Relaxed surfaces of CrC (P-6m2)

Miller indices refer to the conventional cell with roughly a = 2.7 Å, c = 2.6 Å. A slab's termination, or an adsorbate's site, needn't be the most stable one. Unless it was free, the lattice is the bulk crystal's, which may come from another functional.

A (11-21) slab (26 C and 26 Cr atoms), relaxed in r2SCAN:
52
Lattice="4.6657 0 0 0 5.8638 0 0 0 29.8325" pbc="T T F"
Cr 0.039 2.396 7.845
Cr 2.311 5.218 7.879
C 1.594 1.188 7.998
C 3.07 1.251 8.104
C 0.739 4.131 8.257
Cr 4.644 0.003 8.914
Cr 2.29 2.955 8.97
C 3.102 4.724 9.519
C 0.739 1.813 9.554
Cr 2.316 0.613 10.144
Cr 4.649 3.567 10.135
C 3.073 2.406 10.722
C 0.732 5.351 10.715
Cr 4.622 1.235 11.329
Cr 2.296 4.168 11.331
C 3.064 0.09 11.921
C 0.735 3.024 11.923
Cr 2.29 1.856 12.527
Cr 4.623 4.788 12.525
C 0.733 0.705 13.119
C 3.067 3.638 13.12
Cr 4.621 2.474 13.721
Cr 2.287 5.407 13.722
C 3.064 1.321 14.318
C 0.731 4.253 14.317
Cr 4.619 0.162 14.916
Cr 2.286 3.093 14.916
C 0.731 1.935 15.515
C 3.064 4.867 15.516
Cr 2.288 0.781 16.112
Cr 4.62 3.712 16.111
C 3.066 2.55 16.713
C 0.734 5.482 16.713
Cr 4.623 1.399 17.305
Cr 2.29 4.331 17.308
C 3.068 0.232 17.909
C 0.732 3.165 17.911
Cr 2.289 2.02 18.504
Cr 4.628 4.951 18.502
C 0.74 0.849 19.11
C 3.065 3.769 19.117
Cr 4.649 2.642 19.688
Cr 2.316 5.552 19.698
C 3.072 1.442 20.278
C 0.769 4.396 20.314
Cr 4.623 0.3 20.862
Cr 2.311 3.252 20.919
C 3.072 4.988 21.576
C 0.738 2.005 21.728
C 3.927 2.067 21.835
Cr 2.372 0.859 21.988
Cr 4.644 3.902 21.953

A (11-21) slab (13 C and 13 Cr atoms), relaxed in r2SCAN with the first 10 atoms held:
26
Lattice="3.7468 0 0 0.8417 3.651 0 0 0 29.2343" pbc="T T F"
C 2.589 3.053 11.925
Cr 1.683 1.34 12.524
C 3.557 0.843 13.122
Cr 3.494 2.78 13.72
C 1.62 2.283 14.318
Cr 0.715 0.569 14.916
C 2.589 0.072 15.514
Cr 2.525 2.009 16.113
C 0.652 1.512 16.711
Cr 4.335 3.45 17.309
C 2.496 1.32 7.642
Cr 3.537 3.036 7.801
C 1.635 2.383 8.118
Cr 0.832 0.695 8.935
C 2.673 0.16 9.578
Cr 2.633 2.134 10.147
C 0.76 1.615 10.711
Cr 4.467 3.559 11.331
C 2.467 2.956 17.913
Cr 1.557 1.241 18.501
C 3.444 0.748 19.106
Cr 3.356 2.694 19.701
C 1.476 2.19 20.342
Cr 0.564 0.486 20.888
C 2.462 0.029 21.61
Cr 2.526 1.947 21.906

A (10-10) slab (7 C and 7 Cr atoms), relaxed in r2SCAN with the first 6 atoms held:
14
Lattice="2.6042 0 0 0 2.6938 0 0 0 29.0548" pbc="T T F"
Cr 0 0 11.806
C 1.302 1.347 12.583
Cr 0 1.347 14.139
C 1.302 0 14.916
Cr 0 0 16.471
C 1.302 1.347 17.249
Cr 0 0 7.241
C 1.302 1.347 7.873
Cr 0 1.347 9.478
C 1.302 0 10.253
Cr 0 1.347 18.804
C 1.302 0 19.552
Cr 0 0 21.16
C 1.302 1.347 21.69

A (21-31) slab (30 C and 30 Cr atoms), relaxed in r2SCAN with the first 24 atoms held:
60
Lattice="5.3433 0 0 1.5356 7.3345 0 0 0 26.8075" pbc="T T F"
C 3.351 1.342 11.316
C 4.118 5.009 11.316
Cr 5.343 0.989 11.455
Cr 6.111 4.657 11.455
C 5.388 2.894 12.151
C 6.155 6.561 12.151
Cr 2.037 2.542 12.29
Cr 2.805 6.209 12.29
C 1.314 0.779 12.986
C 2.081 4.446 12.986
Cr 3.306 0.426 13.125
Cr 4.074 4.094 13.125
C 3.351 2.331 13.821
C 4.118 5.998 13.821
Cr 5.343 1.979 13.961
Cr 6.111 5.646 13.961
C 4.62 0.216 14.657
C 5.388 3.883 14.657
Cr 2.037 3.531 14.796
Cr 2.805 7.198 14.796
C 1.314 1.768 15.492
C 2.081 5.436 15.492
Cr 3.306 1.416 15.631
Cr 4.074 5.083 15.631
Cr 2.059 0.536 7.434
Cr 2.756 4.298 7.461
C 1.928 2.517 7.772
C 2.846 6.175 7.896
C 0.634 1.831 7.993
Cr 4.012 2.192 8.178
Cr 4.772 5.796 8.246
C 3.412 0.373 8.735
C 4.106 4.043 8.776
Cr 0.045 0.005 8.91
Cr 0.778 3.699 8.978
C 5.386 1.921 9.641
C 6.167 5.585 9.623
Cr 2.067 1.553 9.792
Cr 2.804 5.236 9.803
C 2.076 3.461 10.485
C 2.841 7.14 10.48
Cr 4.067 3.105 10.619
Cr 4.845 6.765 10.617
C 3.355 3.315 16.312
C 4.106 6.979 16.334
Cr 5.358 2.958 16.453
Cr 6.113 6.647 16.462
C 5.413 4.843 17.096
C 4.632 1.222 17.18
Cr 1.271 0.85 17.322
Cr 2.075 4.512 17.286
C 1.302 2.751 17.975
Cr 3.266 2.42 18.098
Cr 4.13 6.066 18.133
C 2.092 6.397 18.107
C 3.632 4.223 18.74
C 6.244 5.76 18.653
C 2.731 0.614 18.751
Cr 5.455 3.977 18.844
Cr 4.494 0.37 18.873

A (30-31) slab (30 C and 30 Cr atoms), relaxed in r2SCAN with the first 22 atoms held:
60
Lattice="5.3875 0 0 1.3469 8.1535 0 0 0 25.4567" pbc="T T F"
C 1.347 3.521 10.866
C 4.041 3.521 10.866
Cr 2.694 7.486 11.238
Cr 5.388 7.486 11.238
C 1.347 6.016 11.611
C 4.041 6.016 11.611
Cr 1.347 1.828 11.983
Cr 4.041 1.828 11.983
C 2.694 0.358 12.356
C 5.388 0.358 12.356
Cr 1.347 4.323 12.728
Cr 4.041 4.323 12.728
C 2.694 2.853 13.101
C 5.388 2.853 13.101
Cr 1.347 6.819 13.473
Cr 4.041 6.819 13.473
C 2.694 5.348 13.846
C 5.388 5.348 13.846
Cr 2.694 1.16 14.219
Cr 5.388 1.16 14.219
C 2.694 7.844 14.591
C 5.388 7.844 14.591
C 2.612 4.533 7.343
Cr 1.272 3.188 7.606
Cr 3.752 3.106 7.749
C 2.458 1.661 7.786
C 5.37 7.004 7.947
C 1.116 1.242 7.966
Cr 1.302 5.618 8.287
Cr 3.994 5.591 8.277
C 5.307 4.136 8.552
Cr 1.391 8.13 9.001
Cr 4.01 8.134 9.001
C 2.667 6.617 9.332
C 5.336 6.664 9.421
Cr 2.727 2.463 9.764
Cr 5.423 2.504 9.757
C 4.083 0.998 10.078
C 1.353 1.005 10.172
Cr 2.695 5.007 10.541
Cr 5.382 4.981 10.477
Cr 2.695 3.658 14.959
Cr 5.387 3.655 14.961
C 1.353 2.194 15.317
C 4.035 2.192 15.319
Cr 2.692 6.161 15.68
Cr 5.389 6.172 15.662
C 1.317 4.689 16.074
C 4.071 4.687 16.073
Cr 1.333 0.49 16.475
Cr 4.055 0.482 16.492
C 4.025 7.152 16.843
C 1.363 7.164 16.855
Cr 1.408 2.986 17.18
Cr 3.979 2.985 17.18
C 2.694 1.624 17.307
C 5.387 1.752 17.342
Cr 1.268 5.515 17.786
Cr 4.121 5.517 17.785
C 2.693 4.313 18.203

A (20-21) slab (30 C and 30 Cr atoms), relaxed in r2SCAN with the first 30 atoms held:
60
Lattice="5.3875 0 0 1.3469 5.707 0 0 0 30.2479" pbc="T T F"
C 1.347 3.247 11.398
C 4.041 3.247 11.398
Cr 1.347 1.423 12.285
Cr 4.041 1.423 12.285
C 1.347 5.624 12.463
C 4.041 5.624 12.463
Cr 1.347 3.8 13.35
Cr 4.041 3.8 13.35
C 2.694 2.294 13.527
C 5.388 2.294 13.527
Cr 2.694 0.47 14.414
Cr 5.388 0.47 14.414
C 2.694 4.67 14.592
C 5.388 4.67 14.592
Cr 2.694 2.846 15.479
Cr 5.388 2.846 15.479
C 1.347 1.34 15.656
C 4.041 1.34 15.656
Cr 2.694 5.223 16.543
Cr 5.388 5.223 16.543
C 1.347 3.717 16.721
C 4.041 3.717 16.721
Cr 1.347 1.893 17.608
Cr 4.041 1.893 17.608
C 2.694 0.386 17.785
C 5.388 0.386 17.785
Cr 1.347 4.269 18.672
Cr 4.041 4.269 18.672
C 2.694 2.763 18.85
C 5.388 2.763 18.85
C 4.398 1.315 7.783
C 2.992 1.537 7.946
Cr 0.97 1.717 8.037
Cr 4.092 3.196 8.071
C 1.293 3.53 8.753
C 2.613 4.125 9.129
Cr 4.086 5.637 9.097
Cr 6.727 5.701 9.126
C 5.408 4.129 9.172
Cr 2.708 2.375 10.128
Cr 5.403 2.385 10.2
C 1.371 0.865 10.271
C 4.048 0.837 10.355
Cr 2.702 4.763 11.211
Cr 5.387 4.76 11.244
Cr 2.696 0.933 19.745
Cr 5.387 0.934 19.746
C 2.685 5.159 19.943
C 5.395 5.152 19.938
Cr 2.695 3.339 20.758
Cr 5.388 3.328 20.78
C 1.376 1.804 20.985
C 4.01 1.82 20.997
Cr 2.635 5.664 21.882
Cr 5.43 5.684 21.873
C 1.333 4.159 22.042
C 4.059 4.273 22.104
Cr 1.434 2.401 22.776
Cr 3.988 2.464 22.781
C 5.378 1.147 23.006

A (21-30) slab (30 C and 30 Cr atoms), relaxed in r2SCAN with the first 22 atoms held:
60
Lattice="5.2085 0 0 0 7.127 0 0 0 27.5061" pbc="T T F"
C 1.302 6.109 11.549
C 3.906 6.109 11.549
Cr 0 3.054 12.137
Cr 2.604 3.054 12.137
C 1.302 1.527 12.43
C 3.906 1.527 12.43
Cr 0 5.6 13.018
Cr 2.604 5.6 13.018
C 1.302 4.073 13.312
C 3.906 4.073 13.312
Cr 0 1.018 13.9
Cr 2.604 1.018 13.9
C 1.302 6.618 14.194
C 3.906 6.618 14.194
Cr 0 3.564 14.782
Cr 2.604 3.564 14.782
C 1.302 2.036 15.076
C 3.906 2.036 15.076
Cr 0 6.109 15.663
Cr 2.604 6.109 15.663
C 1.302 4.582 15.957
C 3.906 4.582 15.957
C 3.906 6.103 7.536
Cr 2.608 4.563 7.832
Cr 5.204 4.563 7.832
C 1.302 3.221 8.11
C 3.906 3.235 8.117
Cr 2.608 7.095 8.686
Cr 5.205 7.095 8.686
C 1.302 5.647 8.912
C 3.906 5.629 8.997
Cr 0.001 2.558 9.454
Cr 2.603 2.558 9.454
C 1.302 1.051 9.734
C 3.906 1.02 9.755
Cr 0.01 5.094 10.386
Cr 2.594 5.094 10.386
C 1.302 3.557 10.667
C 3.906 3.562 10.672
Cr 0.001 0.512 11.245
Cr 2.603 0.512 11.245
Cr 2.608 1.531 16.536
Cr 5.204 1.531 16.536
C 1.302 -0.001 16.829
C 3.906 0.004 16.843
Cr 2.606 4.078 17.419
Cr 5.207 4.078 17.419
C 1.302 2.553 17.667
C 3.906 2.56 17.737
Cr 2.613 6.64 18.319
Cr 5.2 6.64 18.319
C 1.302 5.11 18.635
C 3.906 5.072 18.693
C 1.302 0.61 19.202
Cr 0.038 2.024 19.155
Cr 2.566 2.024 19.155
C 3.906 0.658 19.308
Cr 0.074 4.456 19.957
Cr 2.53 4.456 19.957
C 1.302 3.076 20.261

A (10-10) slab (21 C and 21 Cr atoms), relaxed in r2SCAN with the first 21 atoms held:
42
Lattice="3.7468 0 0 -1.6835 5.617 0 0 0 30.61" pbc="T T F"
C 2.842 0.936 11.806
C 1.032 2.808 11.806
C -0.778 4.681 11.806
Cr 0 0 13.361
Cr 1.937 1.872 13.361
Cr 0.127 3.745 13.361
C 1.873 0 14.139
C 0.063 1.872 14.139
C 2 3.745 14.139
Cr 0.968 0.936 15.694
Cr -0.842 2.808 15.694
Cr 1.095 4.681 15.694
C 2.842 0.936 16.471
C 1.032 2.808 16.471
C -0.778 4.681 16.471
Cr 0 0 18.027
Cr 1.937 1.872 18.027
Cr 0.127 3.745 18.027
C 1.873 0 18.804
C 0.063 1.872 18.804
C 2 3.745 18.804
C 1.874 0 8.011
Cr 0 0 8.703
Cr 1.922 1.864 8.782
Cr 0.142 3.752 8.782
C 0.054 1.851 9.407
C 2.01 3.766 9.407
C 1.874 0 9.541
Cr 0.962 0.945 11.026
Cr -0.842 2.808 11.014
Cr 1.101 4.672 11.026
Cr 0.968 0.941 20.357
Cr -0.842 2.809 20.353
Cr 1.095 4.677 20.357
C 1.031 2.809 21.117
C 2.812 0.924 21.153
C -0.749 4.694 21.153
Cr 0 0 22.615
Cr 1.941 1.937 22.688
Cr 0.122 3.68 22.688
C 0.102 1.782 23.249
C 1.961 3.836 23.249
